Relaxed structures: amorphous As33Ge6Se61

A learned potential made each cell by melting and quenching, and DFT then relaxed it at 0 K.

A cell of the glass, with its volume free (As32Ge6Se60), relaxed in r2SCAN+rVV10:
98
Lattice="14.2908 0 0 0 14.2908 0 0 0 14.2908" pbc="T T T"
Se 7.927 2.731 0.342
Ge 4.359 0.775 0.458
As 0.582 3.457 0.629
Se 10.691 12.83 0.639
Se 4.047 3.118 0.76
Se 13.654 5.547 0.824
Se 6.936 12.57 0.809
Se 2.224 14.13 0.943
As 8.38 8.278 1.093
As 11.393 10.575 1.229
Se 13.183 1.978 1.544
Se 6.085 8.908 1.627
Se 3.038 7.011 1.679
As 5.408 6.604 1.887
As 6.135 0.158 2.092
As 10.636 4.732 2.229
Se 9.249 10.188 2.304
Se 11.141 7.087 2.545
As 1.994 10.703 2.503
Se 8.411 4.988 3.141
Se 0.523 8.959 3.132
As 2.595 0.174 3.279
As 8.872 7.377 3.346
As 13.403 13.535 3.445
Se 4.672 13.283 3.64
Ge 13.408 2.805 3.751
Se 0.98 4.298 3.82
As 2.578 7.776 3.947
Se 3.735 9.92 3.952
Se 4.694 3.771 4.224
Se 1.301 12.546 4.177
Se 11.411 3.869 4.36
Se 11.992 11.879 4.476
Se 8.258 12.521 4.838
As 10.37 13.649 5.08
Se 13.559 0.89 5.209
Se 5.57 7.323 5.159
As 2.602 3.231 5.307
Se 12.77 8.071 6.062
As 5.234 5.129 6.189
Se 8.817 9.13 6.514
Se 9.369 2.538 6.579
Se 1.293 10.496 6.666
Se 2.891 5.099 6.79
Se 5.776 10.671 6.909
As 8.062 11.413 7.034
As 0.586 8.3 7.237
As 6.631 8.427 7.178
Se 6.784 14.069 7.316
Se 9.563 6.183 7.496
As 13.938 12.141 7.459
Se 10.664 13.35 7.45
Se 12.974 4.628 7.568
Se 2.643 13.718 7.676
Ge 11.869 6.725 7.785
Ge 8.964 0.689 7.887
Se 3.79 1.272 8.623
Se 7.256 3.902 8.65
As 9.651 4.084 8.732
Se 12.529 10.71 8.702
As 0.853 13.464 9.24
Se 12.57 1.743 9.288
Se 3.39 9.114 9.262
Se 5.672 0.149 9.389
Se 4.598 5.975 9.521
As 14.145 9.111 9.49
Se 1.154 4.003 9.594
As 13.058 4.042 9.919
Se 12.375 7.542 9.992
Se 8.884 0.881 10.265
As 3.8 11.285 10.348
As 6.629 5.161 10.601
Se 9.668 6.058 10.668
Se 6.773 8.637 10.837
Ge 11.171 0.842 10.967
As 4.44 7.874 11.023
Se 1.607 12.007 11.005
Se 12.071 12.958 11.389
Se 7.477 12.034 11.452
Se 5.737 3.097 11.567
As 2.11 3.47 11.739
As 9.076 3.302 12.549
As 13.216 10 12.542
Se 4.835 0.007 12.587
Se 4.133 10.552 12.64
Se 0.042 2.668 12.678
As 6.534 10.184 12.68
Se 2.216 5.655 12.805
As 14.191 6.334 12.864
Se 9.999 5.463 12.953
As 7.214 13.827 13.033
Se 10.992 1.881 13.094
Se 0.648 8.543 13.464
Se 11.069 9.354 13.455
As 12.634 13.543 13.687
Ge 5.942 3.794 13.806
Se 5.957 6.164 13.833
Se 14.077 11.65 14.108

A cell of the glass, with its volume free (As34Ge6Se62), relaxed in r2SCAN+rVV10:
102
Lattice="14.3635 0 0 0 14.3635 0 0 0 14.3635" pbc="T T T"
Ge 9.181 2.796 0.133
Ge 6.249 5.456 0.057
As 13.504 8.08 0.297
As 12.044 11.621 0.497
Se 1.483 12.667 0.72
Se 7.394 1.462 0.913
Se 4.923 3.69 0.881
Se 10.78 13.591 1.088
As 3.018 5.182 1.272
As 2.446 1.448 1.42
Se 11.074 2.702 1.548
Se 5.862 7.312 1.501
Se 14.126 6.397 1.935
Se 2.494 9.214 1.885
Se 0.533 0.062 2.035
Se 1.831 3.501 2.589
Se 11.391 10.615 2.609
Ge 2.16 11.452 2.679
As 5.537 13.335 2.721
Se 10.431 5.991 2.76
As 4.467 6.141 3.094
As 13.54 9.669 3.159
As 8.012 1.699 3.271
Ge 12.561 6.446 3.718
As 6.603 9.951 3.672
Se 7.475 12.187 3.681
Se 7.424 4.027 3.756
As 3.473 8.27 3.893
Se 5.866 0.951 4.107
Se 3.715 12.549 4.121
As 8.816 8.871 4.166
Se 0.378 11.439 4.299
Se 13.416 1.319 4.533
As 11.934 13.688 4.649
As 9.316 5.193 4.759
Se 12.643 8.462 5.044
As 11.843 3.084 5.06
Se 13.554 4.754 5.059
Se 1.879 7.007 5.127
Se 7.768 7.02 5.31
Se 2.843 2.039 5.526
Se 5.669 9.758 5.871
Se 10.113 0.305 5.951
Se 9.514 10.309 5.967
Se 12.664 12.412 6.58
As 1.61 8.745 6.789
Se 3.642 0.415 7.037
Se 1.36 2.98 7.066
Ge 7.449 10.726 7.087
Se 1.614 13.588 7.07
As 14.351 1.007 7.548
Se 11.655 2.859 7.525
As 7.601 4.169 7.507
Se 7.013 13.044 7.506
Se 5.528 2.948 7.679
As 10.548 12.974 7.679
Se 3.624 8.5 8.138
Se 0.37 7.28 8.274
Se 12.429 4.883 8.418
Se 10.432 8.075 8.74
Se 8.724 2.443 8.778
As 10.179 5.668 8.785
Se 7.03 6.073 8.947
Se 7.214 10.042 9.349
Se 11.294 0.068 9.437
As 6.518 1.684 9.481
As 6.249 12.238 9.674
Se 3.625 4.862 9.781
Se 0.35 1.301 9.941
As 2.051 7.928 9.883
Se 11.524 10.907 9.945
Se 1.035 10.139 10.209
As 0.2 13.295 10.195
Se 0.574 4.587 10.424
Ge 5.793 5.065 10.691
As 3.111 11.041 10.928
Se 8.009 13.351 10.924
As 9.563 8.129 10.989
Se 2.428 13.332 11.109
Se 9.989 5.71 11.205
As 11.112 12.845 11.301
Se 6.517 3 11.556
As 2.525 4.589 11.905
As 12.887 6.25 11.877
As 11.605 9.308 11.897
As 13.238 3.784 11.982
Se 3.089 2.271 12.128
Se 13.316 13.211 12.293
Se 5.572 6.628 12.463
Se 10.192 1.792 12.604
Se 6.725 10.35 12.918
Se 0.555 7.201 12.963
Se 2.892 10.192 13.206
As 7.438 12.678 13.164
Se 5.08 13.337 13.218
Se 10.299 10.579 13.491
As 1.276 1.593 13.553
Se 11.529 6.941 13.82
Se 0.143 3.68 14.027
As 4.826 11.137 14.241
As 11.878 1.05 14.27
Se 8.589 5.093 14.334

A cell of the glass, with its volume free (As32Ge6Se60), relaxed in r2SCAN+rVV10:
98
Lattice="14.3147 0 0 0 14.3147 0 0 0 14.3147" pbc="T T T"
Se 3.544 5.329 0.029
Se 5.729 1.211 0.227
As 2.006 3.442 0.379
Se 13.103 11.555 0.393
As 7.647 9.813 0.536
Ge 7.08 6.491 0.6
Se 5.646 8.387 0.648
Se 1.06 0.252 0.788
As 13.254 9.178 0.759
As 3.076 13.263 0.948
Se 11.71 0.137 1.31
As 11.069 12.116 1.537
Se 9.196 6.86 1.65
Se 2.189 11.217 1.803
As 9.512 0.85 1.996
Se 6.367 4.749 2.038
Se 10.06 3.183 2.165
Se 5.342 1.44 2.503
Se 12.871 4.806 2.473
As 4.427 10.679 2.574
Se 2.339 3.242 2.758
Se 11.982 9.045 2.793
Se 7.706 10.825 2.758
Se 1.283 7.094 2.986
As 3.736 7.113 3.041
As 3.539 14.245 3.228
Ge 0.707 4.844 3.417
As 8.137 5.634 3.489
As 11.878 2.979 3.729
Se 13.341 12.416 3.968
Se 4.713 12.454 4.236
Se 9.96 14.291 4.187
Se 3.671 9.175 4.285
As 8.59 9.179 4.32
As 13.658 10.023 4.272
Se 6.915 7.461 4.506
Se 4.123 5.638 4.916
Se 7.832 0.161 5.15
Se 0.347 0.88 5.474
Se 10.523 4.041 5.463
Se 0.667 4.467 5.772
Se 12.154 9.792 6.131
Se 7.492 10.433 6.077
As 2.252 6.308 6.202
As 13.892 13.021 6.262
Se 1.565 11.663 6.38
Se 3.748 1.141 6.527
Se 6.651 3.483 6.552
As 13.27 7.757 6.785
As 8.334 1.736 6.902
Se 10.359 12.751 7.201
As 1.561 1.671 7.406
As 11.808 4.442 7.507
Se 11.259 6.793 7.608
Se 4.142 8.909 7.689
As 8.924 9.564 7.807
As 5.146 2.368 8.082
Se 3.181 5.12 8.106
Se 6.769 0.573 8.35
Se 4.659 12.348 8.366
Ge 2.287 12.359 8.548
As 8.715 11.875 8.746
Se 6.928 6.437 8.811
Se 0.044 8.641 8.791
Se 9.898 3.908 8.925
Ge 4.573 6.931 8.858
As 12.034 12.636 8.982
Se 1.039 14.303 9.083
Se 11.834 0.649 9.58
Se 7.564 8.587 9.57
As 4.475 10.321 9.672
Se 12.625 9.106 10.281
Se 2.239 10.894 10.421
Se 10.337 11.767 10.527
As 10.054 5.657 10.582
As 1.609 6.327 10.712
As 8.693 1.107 10.819
Se 7.235 3.057 11.101
Se 3.823 7.266 11.136
Se 2.032 3.963 11.277
Se 12.268 5.19 11.452
Se 7.235 13.607 11.622
Se 14.307 12.593 11.725
Se 3.063 0.601 11.876
As 11.96 0.19 11.962
Ge 12.885 7.424 11.974
As 4.209 4.421 12.2
As 8.767 4.388 12.406
Se 13.559 1.919 12.526
Se 7.175 6.245 12.577
Ge 0.83 0.159 12.723
Se 10.031 1.627 12.74
Se 0.782 7.237 12.814
As 3.828 2.215 13.418
Se 11.478 8.273 13.705
Se 9.825 11.817 13.747
As 7.879 13.261 13.901
Se 6.177 11.507 13.997

A cell of the glass, with its volume free (As34Ge6Se62), relaxed in r2SCAN+rVV10:
102
Lattice="14.4783 0 0 0 14.4783 0 0 0 14.4783" pbc="T T T"
Se 6.165 7.616 0.084
Se 1.4 0.456 0.722
As 5.417 1.555 0.791
As 2.723 12.98 1.302
Se 7.464 12.737 1.391
Se 12.766 9.808 1.613
As 9.666 11.835 1.86
Se 7.5 1.944 1.975
Se 11.291 5.724 1.95
Ge 13.711 11.966 2.098
Se 1.514 3.993 2.179
As 10.78 14.046 2.19
As 10.699 3.406 2.392
Se 12.858 2.313 2.463
Se 7.266 5.286 2.486
Se 3.313 6.99 2.496
As 6.559 7.571 2.509
Ge 1.988 1.724 2.639
As 3.801 4.566 2.749
Se 8.683 8.78 2.678
Se 4.312 1.404 3.004
Se 1.427 11.857 2.977
As 7.23 14.337 3.225
Se 12.453 13.158 3.695
Se 4.787 10.693 4.171
Se 9.415 14.352 4.186
Se 1.061 1.088 4.746
Ge 13.626 2.495 4.701
As 2.409 6.94 4.709
As 6.972 11.633 4.683
Se 7.56 5.475 4.82
As 8.027 9.383 4.937
Se 3.663 4.131 5.117
Se 14.12 9.813 5.132
Se 11.228 6.904 5.298
As 6.05 3.529 5.45
Se 14.143 4.686 5.516
Se 10.118 10.396 5.602
As 1.936 9.179 5.693
Se 10.637 3.49 5.759
Se 2.984 12.956 5.92
Se 4.415 7.445 6.047
Se 12.023 1.653 6.253
As 4.198 10.968 6.523
As 12.098 5.173 6.732
Se 5.718 1.035 6.799
Ge 10.746 8.528 6.95
Se 6.507 11.771 7.021
Se 12.401 12.583 7.242
Ge 13.722 10.642 7.323
Se 1.223 7.717 7.512
Se 6.159 4.527 7.622
As 1.456 13.362 7.728
As 3.26 6.39 7.875
Se 9.259 13.622 8.154
Se 8.958 7.634 8.286
Se 12.493 8.935 8.519
Se 1.203 11.082 8.589
As 10.641 11.689 8.636
As 5.796 2.337 8.666
Se 1.301 2.432 8.756
Se 8.261 2.135 9.226
Se 4.584 7.668 9.445
Se 3.106 13.969 9.365
As 13.871 3.605 9.698
Se 11.377 1.613 10
Se 0.098 5.918 9.961
As 6.342 10.71 10.311
As 9.715 14.35 10.384
As 9.673 8.293 10.497
As 1.771 1.011 10.672
Se 14.392 13.962 10.763
Se 11.234 12.395 10.855
Se 9.761 5.976 11.039
Se 6.545 4.585 11.244
Se 3.073 4.662 11.225
Se 4.135 10.578 11.239
As 6.242 14.422 11.257
As 8.431 3.051 11.427
Se 7.29 8.685 11.445
As 3.999 6.854 11.657
As 12.747 0.897 11.85
Se 7.388 12.311 11.78
Se 13.975 2.973 12.036
As 4.806 3.2 12.105
Se 1.93 8.079 12.11
Se 13.02 9.761 12.085
As 0.459 6.242 12.349
Se 4.279 14.114 12.614
Se 7.571 1.235 12.834
Se 12.972 7.548 12.974
As 4.523 11.798 13.286
As 9.33 5.944 13.468
Se 2.178 11.694 13.811
Se 9.896 8.234 13.906
As 7.726 9.3 13.912
Se 10.023 11.628 13.927
As 11.567 5.081 14.113
Ge 12.317 10.914 14.051
Se 13.469 12.967 14.437
Se 10.597 2.873 14.47
Se 4.949 3.801 14.464

A cell of the glass, with its volume free (As32Ge6Se60), relaxed in r2SCAN+rVV10:
98
Lattice="14.2724 0 0 0 14.2724 0 0 0 14.2724" pbc="T T T"
As 5.653 12.676 0.21
As 6.829 5.088 0.36
As 0.327 2.229 0.739
Se 3.483 7.461 0.747
As 10.56 2.231 0.901
Se 7.693 13.766 0.94
As 11.797 9.437 1.376
Se 13.66 10.923 1.445
Se 8.987 7.135 1.651
Se 12.647 1.385 1.854
Se 0.531 4.333 1.901
Ge 10.433 5.299 2.041
As 4.538 9.299 1.994
As 2.947 4.441 2.107
Se 4.922 12.621 2.537
As 6.039 2.639 2.735
Se 6.062 5.052 2.658
Se 3.648 2.196 2.803
Se 9.551 3.254 2.887
Se 2.487 9.93 3.104
As 7.15 13.24 3.25
Se 11.957 6.442 3.439
Se 8.504 11.212 3.49
As 10.109 8.044 3.623
Se 5.655 8.305 3.844
Se 2.003 7.8 3.939
Se 0.939 13.316 3.867
As 13.255 12.187 4.719
Se 6.429 2.249 5.156
As 1.359 2.683 5.288
Se 8.689 6.904 5.259
Se 13.235 2.735 5.368
Se 1.441 5.088 5.43
As 3.877 7.746 5.449
Se 4.086 14.061 5.359
As 3.851 5.214 5.457
Se 0.053 10.288 5.787
As 8.846 11.686 5.844
Se 8.424 3.296 5.992
As 1.897 13.296 6.044
Se 10.697 10.148 6.233
As 2.35 10.819 6.281
Se 12.712 13.683 6.564
Se 11.044 4.818 6.839
Ge 8.951 8.601 6.849
Se 7.26 10.249 7.056
Se 5.108 13.172 7.314
As 13.084 3.719 7.55
Se 1.78 2.164 7.649
As 4.24 2.494 7.741
As 3.948 4.991 7.905
As 7.101 3.633 8.046
Se 6.213 5.878 7.968
Se 13.155 7.732 8.109
As 12.743 12.183 8.444
Ge 11.277 6.39 8.583
Se 7.727 0.622 8.695
Se 11.867 1.927 8.658
Se 2.292 11.054 8.742
Se 9.199 7.506 8.939
As 3.351 13.249 9.011
Se 2.38 7.642 9.19
Se 10.624 12.935 9.343
As 9.954 10.617 9.629
Se 8.552 4.019 9.921
Se 5.318 9.476 9.863
Se 1.321 5.701 10.026
Se 14.246 13.331 9.968
Se 4.368 2.308 10.166
Ge 6.047 0.625 10.381
Ge 13.312 1.184 10.394
As 9.109 1.689 10.405
As 13.766 7.242 10.435
Se 5.212 12.659 10.465
Se 11.924 5.614 10.719
Se 11.842 9.836 10.97
As 3.714 8.228 11.137
Se 0.928 2.385 11.162
As 7.214 8.776 11.246
Se 8.322 10.967 11.397
Se 5.049 6.231 11.513
Se 7.505 1.097 12.186
Se 12.04 1.429 12.412
Se 1.087 10.235 12.437
As 2.663 13.131 12.5
As 10.466 8.808 12.666
As 13.625 3.204 12.887
Se 3.149 10.918 13.338
As 13.693 11.711 13.437
Se 6.572 9.06 13.56
Se 4.233 0.221 13.744
Se 5.365 3.385 13.72
Ge 5.425 6.957 13.753
Se 12.333 7.847 13.883
Se 3.145 4.143 13.966
Se 0.851 13.525 14.076
Se 10.225 10.606 14.248
Se 11.161 4.396 14.254

A cell of the glass, with its volume free (As34Ge6Se62), relaxed in r2SCAN+rVV10:
102
Lattice="14.4241 0 0 0 14.4241 0 0 0 14.4241" pbc="T T T"
Se 8.403 4.159 0.053
Se 2.86 5.314 0.103
Se 14.129 13.424 0.128
Se 13.817 6.97 0.709
Se 1.488 10.063 0.875
As 9.47 0.493 1.186
Se 3.107 0.718 1.617
Ge 0.992 5.427 1.573
As 2.559 12.082 1.684
Se 10.678 12.895 1.836
As 8.889 11.274 1.855
Se 0.309 3.202 2.085
Se 11.377 4.869 2.244
As 9.793 7.62 2.203
As 4.084 2.789 2.535
Se 7.43 7.742 2.531
Se 4.5 10.942 2.549
Se 10.535 9.827 2.826
As 5.796 12.964 2.868
As 11.862 2.601 3.094
Se 9.56 1.771 3.193
As 13.823 11.179 3.24
Se 6.27 2.056 3.272
Se 1.675 6.029 3.739
Se 1.322 12.556 3.728
Se 7.7 11.858 3.869
Se 0.07 9.072 4.24
As 0.889 3.796 4.377
As 10.878 5.536 4.525
Se 3.011 2.595 4.657
Ge 7.596 6.938 4.763
As 12.232 14.091 4.775
Se 8.619 4.812 4.883
Se 4.913 13.416 5.065
Se 11.947 3.502 5.327
Se 5.326 6.595 5.287
Se 12.719 11.772 5.305
Se 14.297 0.781 5.364
As 5.63 1.269 5.478
Se 8.808 8.633 5.904
As 0.936 10.063 6.261
Se 7.886 0.915 6.355
Se 2.565 8.263 6.449
Se 11.103 0.014 6.868
As 12.785 7.519 6.871
As 9.567 12.532 6.901
Se 14.349 5.745 7.397
Se 2.531 13.626 7.379
As 13.819 1.525 7.631
Ge 5.445 6.985 7.638
Se 1.327 2.816 7.836
As 3.344 1.383 7.873
As 7.486 2.622 7.988
Se 10.88 10.852 8.045
Se 5.746 9.327 8.08
Se 13.943 9.298 8.102
As 9.012 7.94 8.215
Se 9.646 3.487 8.359
Se 11.137 6.666 8.427
As 1.672 7.216 8.396
Se 3.669 5.687 8.537
Se 7.459 6.03 8.511
Se 8.552 13.183 9.002
As 3.776 10.02 9.277
Se 1.279 13.004 9.273
As 10.722 1.699 9.64
Se 5.086 11.963 9.86
As 10.171 11.801 10.183
Se 3.809 1.161 10.259
Se 12.472 3.188 10.361
As 7.315 1.676 10.551
Ge 3.26 13.3 10.615
As 14.087 1.386 10.717
Se 8.968 9.824 10.856
Se 12.532 13.997 11.143
Se 5.976 3.537 11.301
Se 3.746 8.696 11.313
Se 9.319 5.875 11.447
Se 13.248 7.344 11.427
As 12.728 9.729 11.402
Se 9.379 2.002 11.644
Se 0.51 10.755 11.555
As 6.108 8.409 11.675
As 6.515 13.988 11.955
Ge 7.394 5.014 12.505
As 1.593 5.374 12.491
Se 8.698 13.128 12.604
Se 3.051 13.112 12.991
Se 0.272 1.952 13.096
As 0.562 7.552 13.072
As 8.567 10.696 13.089
Se 14.038 4.173 13.172
Se 5.781 6.6 13.237
Se 6.23 10.218 13.293
As 11.944 13.607 13.486
As 3.689 0.95 13.7
As 10.292 5.469 13.668
Se 12.292 10.098 13.773
Ge 14.408 11.187 13.84
Se 6.103 0.596 14.027
Se 9.706 7.753 14.244
Se 11.428 1.374 14.41
